Relaxed surfaces of ZnAgGaTe3 (C222)

Miller indices refer to the conventional cell with roughly a = 18.2 Å, b = 6.2 Å, c = 6.3 Å. A slab's termination, or an adsorbate's site, needn't be the most stable one. Unless it was free, the lattice is the bulk crystal's, which may come from another functional.

A (011) slab (10 Ag, 10 Ga, 30 Te and 10 Zn atoms), relaxed in r2SCAN+rVV10:
60
Lattice="8.8055 0 0 0 18.2427 0 0 0 23.3594" pbc="T T F"
Te 2.1 4.723 6.592
Te 2.3 17.009 6.77
Te 6.849 10.471 7.156
Te 2.238 10.614 7.233
Te 6.806 4.389 7.321
Te 6.73 16.639 7.278
Ag 4.349 5.519 7.827
Zn 4.47 17.858 7.835
Ga 0.183 5.713 7.881
Ag 4.606 11.765 7.878
Zn 0.162 17.937 7.859
Ga 0.078 11.767 7.981
Ag 2.336 3.505 9.042
Ag 2.44 15.696 9.159
Te 0.219 13.901 9.433
Te 4.457 1.612 9.481
Te 0.183 1.678 9.543
Ga 6.694 3.011 9.543
Te 0.163 7.714 9.522
Te 4.525 7.663 9.494
Zn 2.394 9.223 9.453
Zn 6.695 9.183 9.453
Ga 6.762 15.281 9.534
Te 4.558 13.857 9.569
Zn 4.589 0.13 11.68
Zn 0.186 0.153 11.68
Te 2.506 4.563 11.656
Te 6.671 4.563 11.703
Ag 0.186 6.005 11.68
Ga 4.589 6.193 11.68
Te 2.436 10.685 11.692
Te 6.741 10.685 11.668
Ag 0.186 12.283 11.68
Ga 4.589 12.254 11.68
Te 2.364 16.881 11.692
Te 6.813 16.881 11.668
Te 0.189 1.678 13.817
Ga 2.483 3.011 13.817
Te 0.209 7.714 13.837
Te 4.619 13.857 13.79
Ga 2.415 15.281 13.826
Te 4.721 1.612 13.878
Te 4.652 7.663 13.866
Zn 2.482 9.183 13.906
Zn 6.783 9.223 13.907
Te 0.153 13.901 13.927
Ag 6.737 15.696 14.2
Ag 6.841 3.505 14.317
Ga 0.293 11.767 15.378
Ag 4.828 5.519 15.532
Ga 0.188 5.713 15.478
Ag 4.571 11.765 15.481
Zn 0.209 17.937 15.5
Zn 4.707 17.858 15.525
Te 2.371 4.389 16.038
Te 6.939 10.614 16.127
Te 2.447 16.639 16.081
Te 2.328 10.471 16.203
Te 6.877 17.009 16.589
Te 7.077 4.723 16.768

A (100) slab (8 Ag, 8 Ga, 24 Te and 8 Zn atoms), relaxed in r2SCAN+rVV10 with the first 28 atoms held:
48
Lattice="6.2917 0 0 0 12.3207 0 0 0 32.6427" pbc="T T F"
Te 4.607 1.54 11.761
Te 1.684 4.62 11.761
Te 4.607 7.7 11.761
Te 1.684 10.781 11.761
Ga 3.146 0 13.328
Ag 0 3.08 13.256
Ga 3.146 6.16 13.328
Ag 0 9.241 13.256
Te 1.581 1.508 14.841
Te 4.711 4.653 14.841
Te 1.581 7.668 14.841
Te 4.711 10.813 14.841
Zn 0 0 16.321
Zn 3.146 3.08 16.321
Zn 0 6.16 16.321
Zn 3.146 9.241 16.321
Te 4.711 1.508 17.802
Te 1.581 4.653 17.802
Te 4.711 7.668 17.802
Te 1.581 10.813 17.802
Ga 3.146 0 19.315
Ga 3.146 6.16 19.315
Ag 0 3.08 19.387
Ag 0 9.241 19.387
Te 1.684 1.54 20.882
Te 4.607 4.62 20.882
Te 1.684 7.7 20.882
Te 4.607 10.781 20.882
Te 1.502 1.838 8.589
Te 4.79 4.322 8.589
Te 1.502 7.998 8.589
Te 4.79 10.483 8.589
Zn 3.146 0 8.797
Zn 3.146 6.16 8.797
Ag 0 0 10.106
Ag 0 6.16 10.106
Ga 3.146 3.08 10.228
Ga 3.146 9.241 10.228
Ga 3.146 3.08 22.411
Ga 3.146 9.241 22.411
Ag 0 0 22.525
Ag 0 6.16 22.525
Te 4.45 1.487 24.069
Zn 0 3.08 24.054
Te 1.842 4.673 24.069
Te 4.45 7.648 24.069
Zn 0 9.241 24.054
Te 1.842 10.834 24.069

A (201) slab (4 Ag, 4 Ga, 12 Te and 4 Zn atoms), relaxed in r2SCAN+rVV10 with the first 10 atoms held:
24
Lattice="6.1604 0 0 -3.0802 11.0809 0 0 0 24.2208" pbc="T T F"
Te 4.653 5.029 10.178
Zn 0 7.145 10.639
Te -1.508 9.261 11.099
Ga 3.08 0.315 11.528
Te 1.54 2.434 11.842
Ag 3.08 4.622 12.379
Te 1.508 6.824 12.78
Zn 3.08 8.931 13.228
Te 1.508 11.039 13.676
Ag 0 2.16 14.077
Te 1.039 3.433 7.406
Ag 2.86 1.714 8.006
Te 1.192 7.399 8.298
Zn 2.518 5.252 8.642
Ag 2.781 9.256 9.222
Te 4.719 0.662 9.459
Ga -0.017 2.88 9.734
Te 4.707 4.416 14.561
Ga -0.035 6.679 14.947
Zn -0.517 10.846 15.25
Te -1.757 8.604 15.511
Ga 2.564 4.096 15.932
Te 1.557 1.793 16.439
Te 1.419 6.093 17.014
